Relaxed surfaces of GaLi4Pd3 (R-3m)

Miller indices refer to the conventional cell with roughly a = 8.5 Å, c = 5.2 Å. A slab's termination, or an adsorbate's site, needn't be the most stable one. Unless it was free, the lattice is the bulk crystal's, which may come from another functional.

A (11-20) slab (3 Ga, 12 Li and 9 Pd atoms), relaxed in r2SCAN with the first 8 atoms held:
24
Lattice="5.1707 0 0 1.783 4.9477 0 0 0 24.8119" pbc="T T F"
Li 1.738 1.237 11.353
Pd 4.324 1.237 11.353
Pd 2.63 3.711 11.353
Li 5.215 3.711 11.353
Ga 0 0 13.459
Pd 2.585 0 13.459
Li 0.892 2.474 13.459
Li 3.477 2.474 13.459
Li 1.76 1.297 6.685
Li 5.193 3.65 6.685
Pd 4.33 1.193 7.336
Pd 2.624 3.755 7.336
Li 2.585 0 8.939
Pd 0.892 2.474 9.17
Li 0 0 9.325
Ga 3.477 2.474 9.298
Pd 4.391 1.251 15.532
Pd 2.562 3.697 15.532
Li 1.818 1.138 15.686
Li 5.136 3.81 15.686
Pd 0.892 2.474 17.602
Ga 3.477 2.474 17.562
Li 0 0 17.683
Li 2.585 0 18.506

A (10-11) slab (3 Ga, 12 Li and 9 Pd atoms), relaxed in r2SCAN with the first 8 atoms held:
24
Lattice="5.1707 0 0 -1.6938 4.8854 0 0 0 24.9461" pbc="T T F"
Li 0.892 1.253 11.406
Li 3.477 1.253 11.406
Li 0.045 3.695 11.406
Pd 2.63 3.695 11.406
Li 0.045 0.063 13.54
Pd 2.63 0.063 13.54
Pd -0.802 2.505 13.54
Ga 1.783 2.505 13.54
Li 3.528 1.125 6.975
Li -0.093 3.702 6.975
Li 2.466 3.465 7.234
Pd 0.893 1.255 7.347
Pd 4.305 2.464 9.18
Pd 0.918 4.874 9.18
Li 1.746 2.453 9.347
Ga 3.459 4.86 9.294
Li 3.593 1.258 15.625
Li 0.012 3.807 15.625
Pd 0.979 1.375 15.704
Li 2.509 3.526 15.979
Pd 2.709 0.188 17.684
Pd -0.709 2.621 17.684
Ga 0.12 0.168 17.823
Li 1.85 2.6 18.514

A (01-12) slab (5 Ga, 20 Li and 15 Pd atoms), relaxed in r2SCAN:
40
Lattice="5.1707 0 0 0 8.4255 0 0 0 26.6491" pbc="T T F"
Li 5.159 2.322 6.946
Li 4.981 5.929 7.07
Pd 2.51 2.285 7.356
Li 1.52 8.365 8.329
Ga 1.675 4.282 8.416
Pd 4.276 4.077 8.545
Li 3.357 6.363 9.441
Li 3.586 1.679 9.472
Pd 0.935 2.014 9.644
Pd 0.744 6.23 9.62
Li 2.776 3.992 10.773
Ga 5.112 8.316 10.803
Li 0.108 4.094 10.907
Pd 2.508 8.279 10.907
Li 1.757 1.996 12.105
Pd 4.335 1.978 12.059
Li 1.751 6.122 12.062
Pd 4.306 6.203 12.07
Pd 0.892 4.08 13.325
Ga 3.477 4.086 13.325
Li 0.892 8.237 13.325
Li 3.477 8.304 13.325
Li 0.026 1.996 14.544
Pd 2.618 1.978 14.59
Li 0.032 6.122 14.587
Pd 2.648 6.203 14.579
Li 1.675 4.094 15.742
Pd 4.446 8.279 15.742
Ga 1.842 8.316 15.846
Li 4.178 3.992 15.876
Pd 0.848 2.014 17.005
Pd 1.039 6.23 17.029
Li 3.368 1.679 17.177
Li 3.596 6.363 17.208
Pd 2.677 4.077 18.104
Ga 0.108 4.282 18.233
Li 0.263 8.365 18.32
Pd 4.444 2.285 19.293
Li 1.972 5.929 19.579
Li 1.794 2.322 19.703

A (31-42) slab (7 Ga, 28 Li and 21 Pd atoms), relaxed in r2SCAN with the first 20 atoms held:
56
Lattice="5.1707 0 0 -1.6046 12.9964 0 0 0 25.5064" pbc="T T F"
Li 0.089 5.651 11.149
Li 2.675 5.651 11.149
Pd -0.713 12.149 11.149
Ga 1.872 12.149 11.149
Pd 0.936 3.343 11.951
Li 3.521 3.343 11.951
Li 0.134 9.842 11.951
Pd 2.719 9.842 11.951
Li 1.783 1.036 12.753
Li 4.368 1.036 12.753
Pd 0.981 7.534 12.753
Ga 3.566 7.534 12.753
Li 1.828 5.227 13.555
Pd 4.413 5.227 13.555
Pd 1.025 11.725 13.555
Li 3.611 11.725 13.555
Ga 0.089 2.92 14.357
Pd 2.675 2.92 14.357
Li -0.713 9.418 14.357
Li 1.872 9.418 14.357
Li 1.637 10.638 6.733
Li 0.53 4.261 7.202
Pd -0.985 10.513 7.46
Li 3.607 1.843 7.925
Ga -0.024 8.269 7.957
Pd 2.497 8.376 8.09
Li 3.409 5.946 8.369
Li -0.054 12.806 8.441
Pd 2.569 12.403 8.767
Pd 0.856 6.077 8.857
Li 0.893 10.419 9.303
Ga 1.804 3.723 9.537
Pd 4.381 3.79 9.498
Li 3.481 10.214 9.681
Li 0.119 1.469 10.143
Pd 2.69 1.442 10.316
Pd -0.887 7.888 10.341
Li 1.703 8.013 10.389
Li 0.205 7.065 15.11
Pd 2.782 7.111 15.135
Pd 0.928 0.627 15.15
Li 3.496 0.599 15.331
Li 3.505 4.779 15.996
Pd 2.797 11.277 15.979
Ga 0.265 11.417 15.964
Li 0.869 4.69 16.204
Pd 4.635 2.541 16.679
Pd 1.007 9.008 16.712
Li 3.547 8.919 16.922
Li 2.084 2.276 17.063
Pd -0.612 6.666 17.393
Ga 1.931 6.799 17.488
Li 0.087 0.191 17.673
Pd -0.648 10.784 18.111
Li 1.9 10.765 18.461
Li 4.538 4.374 18.611

A (13-41) slab (6 Ga, 24 Li and 18 Pd atoms), relaxed in r2SCAN with the first 16 atoms held:
48
Lattice="5.9963 0 0 2.8443 9.5162 0 0 0 24.668" pbc="T T F"
Ga 0 0 10.917
Li 2.998 0 10.917
Pd 1.422 4.758 10.917
Pd 4.42 4.758 10.917
Li 2.96 2.845 11.862
Li 5.958 2.845 11.862
Li 4.382 7.603 11.862
Pd 7.38 7.603 11.862
Pd 1.499 0.932 12.806
Pd 4.497 0.932 12.806
Li 2.921 5.691 12.806
Ga 5.919 5.691 12.806
Li 1.461 3.778 13.751
Pd 4.459 3.778 13.751
Li 2.883 8.536 13.751
Li 5.881 8.536 13.751
Li 6.035 4.931 6.285
Li 2.738 7.385 7.078
Pd 1.529 2.982 7.241
Pd 4.4 3.078 7.311
Ga 5.901 7.516 7.447
Li 2.935 0.843 7.638
Li 6.021 0.942 7.638
Pd 4.388 5.738 8.139
Li 6.053 3.973 8.973
Pd 4.289 8.603 8.993
Pd 7.391 8.709 8.994
Ga 2.862 3.903 9.073
Li 4.523 1.895 9.669
Li 2.772 6.656 9.845
Pd 1.446 1.855 9.862
Li 5.958 6.649 9.948
Ga 2.962 1.818 14.711
Li 6.061 1.785 14.694
Pd 7.367 6.61 14.716
Pd 4.469 6.654 14.658
Li 3.102 4.713 15.641
Li 7.344 9.401 15.719
Li 5.851 4.709 15.792
Pd 4.386 9.394 15.761
Pd 4.574 2.609 16.449
Ga 2.963 7.441 16.521
Pd 1.519 2.825 16.57
Li 5.789 7.361 16.894
Pd 7.621 5.538 17.332
Li 6.101 0.964 17.724
Li 2.949 1.092 17.682
Li 3.59 4.083 18.258

A (12-32) slab (6 Ga, 24 Li and 18 Pd atoms), relaxed in r2SCAN with the first 16 atoms held:
48
Lattice="5.9963 0 0 -2.9212 9.4441 0 0 0 24.7472" pbc="T T F"
Ga 0 0 10.946
Li 2.998 0 10.946
Li -1.461 4.722 10.946
Pd 1.538 4.722 10.946
Li 0.038 2.843 11.898
Li 3.037 2.843 11.898
Pd -1.422 7.565 11.898
Pd 1.576 7.565 11.898
Li 1.538 0.964 12.849
Pd 4.536 0.964 12.849
Ga 0.077 5.686 12.849
Li 3.075 5.686 12.849
Pd 1.576 3.807 13.801
Pd 4.574 3.807 13.801
Li 0.115 8.529 13.801
Li 3.114 8.529 13.801
Li 2.416 4.337 6.347
Li 3.078 7.482 6.874
Pd 4.433 3.027 7.307
Ga -0.076 7.398 7.37
Li 2.904 1.044 7.817
Li 0.088 1.155 7.877
Pd -1.59 5.633 8.092
Pd 1.563 5.793 8.194
Li 0.147 3.783 8.908
Pd -1.514 8.604 8.962
Li 1.608 8.587 8.974
Ga 2.902 3.715 9.06
Pd 4.528 1.845 9.912
Pd 1.501 1.841 10.006
Li 0.008 6.644 10.033
Li 3.062 6.675 9.997
Ga 3.14 1.945 14.797
Pd -1.321 6.659 14.766
Li -0.007 1.967 14.917
Li 1.457 6.557 14.955
Pd 1.609 0.068 15.729
Pd 1.692 9.435 15.721
Li -0.035 4.542 15.82
Li 3.26 4.685 15.765
Pd 1.703 2.953 16.608
Ga 3.189 7.647 16.67
Li 0.155 7.864 17.102
Pd 1.63 5.76 17.346
Li 3.26 1.269 17.461
Pd -1.284 5.882 17.478
Li 0.254 1.068 17.652
Li 3.062 4.147 18.597

A (11-23) slab (7 Ga, 28 Li and 21 Pd atoms), relaxed in r2SCAN with the first 24 atoms held:
56
Lattice="5.1707 0 0 1.6938 12.8781 0 0 0 24.8003" pbc="T T F"
Ga 0 0 10.377
Pd 2.585 0 10.377
Pd 0.847 6.439 10.377
Li 3.432 6.439 10.377
Li 2.585 4.134 11.186
Li 5.171 4.134 11.186
Li 3.432 10.573 11.186
Pd 6.018 10.573 11.186
Li 1.738 1.83 11.996
Pd 4.324 1.83 11.996
Pd 2.585 8.269 11.996
Ga 5.171 8.269 11.996
Li 1.738 5.964 12.805
Pd 4.324 5.964 12.805
Li 2.585 12.403 12.805
Li 5.171 12.403 12.805
Pd 0.892 3.659 13.614
Ga 3.477 3.659 13.614
Li 1.738 10.098 13.614
Pd 4.324 10.098 13.614
Pd 2.63 1.354 14.423
Li 5.215 1.354 14.423
Li 3.477 7.793 14.423
Li 6.062 7.793 14.423
Li 5.342 3.31 6.826
Ga 3.469 9.268 7.322
Pd 2.699 2.85 7.415
Li 5.192 6.707 7.361
Pd 6.039 9.19 7.39
Li 4.425 0.698 7.773
Li 1.79 0.435 7.891
Pd 2.616 6.987 8.046
Ga 1.685 4.705 8.718
Li 5.101 11.072 8.741
Pd 4.302 4.676 8.765
Pd 2.503 11.087 8.77
Li 4.587 8.483 9.439
Pd 0.842 2.297 9.464
Li 3.478 2.272 9.615
Li 1.86 8.767 9.65
Li 5.155 5.428 15.16
Pd 2.606 5.454 15.25
Ga 3.54 11.875 15.28
Pd 6.09 11.89 15.257
Li 1.803 3.199 16.071
Pd 2.672 9.582 16.061
Li 4.416 3.165 16.274
Li 5.236 9.718 16.36
Pd 0.823 0.898 16.622
Pd 4.31 7.265 16.736
Ga 1.715 7.374 16.851
Li 3.341 0.612 17.07
Pd 0.78 5.155 17.437
Li 2.143 11.523 17.652
Li 3.31 5.279 18.046
Li 3.46 8.711 18.508

A (10-10) slab (5 Ga, 20 Li and 15 Pd atoms), relaxed in r2SCAN:
40
Lattice="5.2591 0 0 0 8.4255 0 0 0 26.4411" pbc="T T F"
Li 0.037 2.278 7.101
Li 4.974 6.172 7.222
Pd 2.65 2.198 7.496
Li 1.827 8.242 7.838
Pd 4.465 0.159 8.462
Ga 1.664 4.281 8.5
Li 3.502 6.308 9.461
Pd 0.874 6.452 9.51
Pd 0.969 2.098 9.623
Li 3.699 2.513 9.574
Li 2.654 0.208 10.424
Li 5.206 4.343 10.667
Ga 0 0.063 10.845
Pd 2.559 4.407 10.873
Li 1.801 2.216 11.995
Pd 4.43 2.226 12.001
Pd 4.373 6.411 12.014
Li 1.76 6.551 11.966
Li 3.506 0.115 13.221
Pd 0.877 0.151 13.221
Ga 3.506 4.292 13.221
Li 0.877 4.394 13.221
Pd 2.582 2.226 14.44
Li 5.211 2.216 14.446
Pd 2.639 6.411 14.427
Li 5.252 6.551 14.475
Ga 1.753 0.063 15.596
Pd 4.453 4.407 15.568
Li 1.806 4.343 15.774
Li 4.358 0.208 16.017
Pd 0.784 2.098 16.818
Li 3.313 2.513 16.867
Pd 0.879 6.452 16.931
Li 3.51 6.308 16.98
Ga 0.089 4.281 17.941
Pd 2.547 0.159 17.979
Li 5.186 8.242 18.603
Pd 4.362 2.198 18.945
Li 2.038 6.172 19.219
Li 1.716 2.278 19.34

A (10-11) slab (12 Ga, 48 Li and 36 Pd atoms), relaxed in r2SCAN with the first 48 atoms held:
96
Lattice="5.9963 0 0 0 16.851 0 0 0 27.0793" pbc="T T F"
Li 1.538 0 11.406
Pd 4.536 0 11.406
Li 0.038 2.106 11.406
Li 3.037 2.106 11.406
Pd 1.538 4.213 11.406
Li 4.536 4.213 11.406
Li 0.038 6.319 11.406
Li 3.037 6.319 11.406
Li 1.538 8.425 11.406
Pd 4.536 8.425 11.406
Li 0.038 10.532 11.406
Li 3.037 10.532 11.406
Pd 1.538 12.638 11.406
Li 4.536 12.638 11.406
Li 0.038 14.745 11.406
Li 3.037 14.745 11.406
Li 0.077 0 13.54
Ga 3.075 0 13.54
Pd 1.576 2.106 13.54
Pd 4.574 2.106 13.54
Ga 0.077 4.213 13.54
Li 3.075 4.213 13.54
Pd 1.576 6.319 13.54
Pd 4.574 6.319 13.54
Li 0.077 8.425 13.54
Ga 3.075 8.425 13.54
Pd 1.576 10.532 13.54
Pd 4.574 10.532 13.54
Ga 0.077 12.638 13.54
Li 3.075 12.638 13.54
Pd 1.576 14.745 13.54
Pd 4.574 14.745 13.54
Pd 1.614 0 15.673
Li 4.613 0 15.673
Li 0.115 2.106 15.673
Li 3.114 2.106 15.673
Li 1.614 4.213 15.673
Pd 4.613 4.213 15.673
Li 0.115 6.319 15.673
Li 3.114 6.319 15.673
Pd 1.614 8.425 15.673
Li 4.613 8.425 15.673
Li 0.115 10.532 15.673
Li 3.114 10.532 15.673
Li 1.614 12.638 15.673
Pd 4.613 12.638 15.673
Li 0.115 14.745 15.673
Li 3.114 14.745 15.673
Li 2.794 2.489 7.134
Li 2.837 6.09 7.111
Li 5.835 6.548 7.111
Li 5.792 10.149 7.134
Li 5.831 1.859 7.197
Li 2.833 10.78 7.197
Pd 4.541 4.2 7.436
Pd 1.543 8.438 7.436
Li 0.008 12.726 8.812
Li 3.006 16.764 8.812
Li 0.205 4.173 9.151
Li 3.203 8.465 9.151
Pd 1.483 1.992 9.289
Pd 4.46 2.032 9.268
Ga 2.918 4.185 9.283
Pd 4.509 6.28 9.309
Pd 1.511 6.359 9.309
Ga 5.916 8.453 9.283
Pd 1.461 10.606 9.268
Pd 4.481 10.646 9.289
Ga 2.957 12.692 9.266
Ga 5.955 16.798 9.266
Pd 4.463 14.724 9.412
Pd 1.464 14.766 9.412
Pd 1.688 6.298 17.668
Pd 4.686 6.34 17.668
Ga 0.234 0.027 17.796
Pd 1.669 2.221 17.79
Pd 4.689 2.181 17.812
Ga 3.193 4.266 17.813
Ga 0.195 8.372 17.813
Pd 4.667 10.418 17.79
Pd 1.691 10.458 17.812
Ga 3.232 12.611 17.796
Pd 1.641 14.705 17.77
Pd 4.639 14.784 17.77
Li 2.947 0.04 17.929
Li 5.945 12.598 17.929
Li 0.146 4.3 18.267
Li 3.144 8.338 18.267
Pd 4.607 0.013 19.643
Pd 1.609 12.625 19.643
Li 0.357 1.723 19.945
Li 3.317 2.354 19.882
Li 0.319 10.284 19.882
Li 3.356 10.915 19.945
Li 3.313 14.515 19.968
Li 0.315 14.974 19.968

A (21-31) slab (10 Ga, 40 Li and 30 Pd atoms), relaxed in r2SCAN with the first 24 atoms held:
80
Lattice="8.5343 0 0 -0.1081 10.3408 0 0 0 26.4922" pbc="T T F"
Li 2.134 1.716 12.025
Li 6.401 1.716 12.025
Li 2.107 4.301 12.025
Pd 6.374 4.301 12.025
Li 2.08 6.887 12.025
Li 6.347 6.887 12.025
Li 2.053 9.472 12.025
Pd 6.32 9.472 12.025
Pd 0.027 0.847 13.246
Pd 4.294 0.847 13.246
Li 0 3.432 13.246
Ga 4.267 3.432 13.246
Pd -0.027 6.018 13.246
Pd 4.24 6.018 13.246
Li -0.054 8.603 13.246
Ga 4.213 8.603 13.246
Pd 2.161 2.563 14.467
Li 6.428 2.563 14.467
Li 2.134 5.149 14.467
Li 6.401 5.149 14.467
Pd 2.107 7.734 14.467
Li 6.374 7.734 14.467
Li 2.08 10.319 14.467
Li 6.347 10.319 14.467
Li 6.144 10.33 6.905
Li 2.009 5.067 7.072
Li 6.149 5.354 7.125
Li 2.06 10.157 7.12
Pd 6.216 2.767 7.496
Li 0.143 1.95 7.973
Li -0.027 7.091 8.2
Ga 4.119 1.792 8.364
Pd 4.111 4.441 8.409
Pd 8.346 4.466 8.43
Ga 4.003 6.986 8.441
Pd 4.159 9.561 8.505
Pd 8.318 9.734 8.526
Li 6.496 1.017 9.388
Li 2.021 3.428 9.407
Li 1.974 8.619 9.439
Li 6.279 8.408 9.481
Pd 2.081 0.9 9.561
Li 6.285 3.769 9.649
Pd 1.965 6.015 9.571
Li 4.312 5.331 10.75
Li 4.309 0.116 10.819
Pd 8.481 2.629 10.763
Pd 4.2 2.688 10.797
Ga 8.38 5.266 10.795
Pd -0.055 7.813 10.798
Pd 4.116 7.875 10.829
Ga 8.521 0.068 10.876
Pd 8.426 9.383 15.644
Li 4.182 1.536 15.745
Ga 0.132 1.591 15.676
Pd 4.297 4.174 15.689
Ga 0.038 6.803 15.652
Li 4.285 6.752 15.662
Pd 4.357 9.326 15.67
Pd 0.088 4.237 15.763
Li 2.129 8.823 16.779
Pd 6.483 0.749 16.917
Pd 6.529 6.003 16.942
Li 2.225 3.229 17.032
Li 6.52 3.414 17.043
Li 2.175 6.045 17.035
Li 6.457 8.564 17.13
Pd 0.056 2.305 18.002
Pd 4.453 2.451 18.047
Pd 4.26 7.525 18.029
Ga 4.504 5.004 18.076
Pd 0.25 7.479 18.051
Ga 4.256 10.208 18.088
Li 0.028 10.091 18.253
Li 8.45 4.868 18.422
Pd 2.288 9.077 19.127
Li 2.326 1.458 19.334
Li 6.46 1.649 19.423
Li 6.434 6.964 19.389
Li 2.449 6.605 19.71
